Relaxed structures: In0.6875Ga0.3125As/In0.8125Al0.1875As0.1875P0.8125 on InP(001)

Each layer is strained to the substrate's lattice, and an alloy is one quasirandom cell.

A superlattice of the two layers (Al4As29Ga6In38P19), relaxed in r2SCAN:
96
Lattice="8.3226 0 0 0 8.3226 0 0 0 35.4192" pbc="T T T"
In 4.166 4.158 0.733
In 8.314 4.158 0.69
Ga 4.166 0.004 0.761
In 8.312 0.005 0.816
As 2.201 0.005 2.242
As 6.115 0.016 2.249
As 6.251 4.145 2.263
As 2.069 4.158 2.257
In 2.122 2.088 3.829
In 6.199 2.087 3.844
In 2.125 6.237 3.816
In 6.202 6.236 3.786
As 0.002 2.074 5.348
As 8.307 6.251 5.3
As 4.184 6.139 5.423
As 4.157 2.19 5.471
Ga 4.181 4.187 6.905
In 8.298 4.184 6.889
In 4.183 8.306 6.882
In 8.295 8.302 6.885
As 2.182 4.261 8.324
As 6.135 4.162 8.414
As 2.078 8.226 8.392
As 6.238 0.003 8.483
In 2.111 2.094 9.795
Ga 6.199 2.088 9.811
Ga 2.118 6.235 9.787
Ga 6.209 6.237 9.802
As 0.007 6.201 11.091
As 8.223 2.12 11.181
As 4.16 6.319 11.205
As 4.25 1.998 11.294
In 4.177 4.183 12.73
Ga 4.181 8.298 12.684
In 8.312 8.297 12.651
In 8.308 4.188 12.756
As 2.175 8.318 14.109
As 6.156 8.291 14.132
As 2.097 4.161 14.289
As 6.228 4.179 14.311
In 2.124 2.021 15.774
In 6.209 2.019 15.753
In 2.125 6.298 15.779
In 6.209 6.294 15.802
As 8.317 2.047 17.28
As 0.006 6.272 17.3
As 4.179 1.958 17.388
As 4.167 6.361 17.408
In 4.196 4.155 18.811
In 8.288 4.154 18.819
Al 4.215 0.003 18.86
In 8.284 0.004 18.89
As 2.205 0.004 20.268
P 6.125 0.001 20.273
As 2.093 4.156 20.331
P 6.229 4.159 20.307
In 6.182 2.08 21.768
In 6.182 6.241 21.764
In 2.145 2.062 21.864
In 2.145 6.259 21.856
P 8.3 2.081 23.176
P 8.301 6.241 23.172
P 4.194 2.09 23.388
P 4.193 6.232 23.384
Al 4.173 4.162 24.649
In 8.319 4.162 24.637
Al 4.215 8.322 24.605
In 8.271 8.321 24.604
As 2.181 0 25.97
P 6.135 -0.001 25.98
P 2.198 4.161 25.99
P 6.13 4.162 25.989
In 6.184 2.075 27.448
In 6.184 6.247 27.447
In 2.138 2.109 27.503
In 2.138 6.213 27.503
P 8.302 2.106 28.858
P 8.302 6.217 28.857
P 4.185 1.996 29.021
P 4.185 6.327 29.02
Al 4.213 0 30.328
In 8.278 0 30.285
In 4.21 4.162 30.387
In 8.266 4.162 30.363
P 6.149 0 31.706
As 2.172 8.321 31.691
As 2.079 4.164 31.87
P 6.235 4.163 31.892
In 2.108 2.017 33.333
In 6.206 2.02 33.268
In 2.107 6.307 33.34
In 6.206 6.304 33.272
P 8.303 2.035 34.71
P 8.301 6.288 34.72
P 4.173 1.964 34.815
P 4.176 6.36 34.824
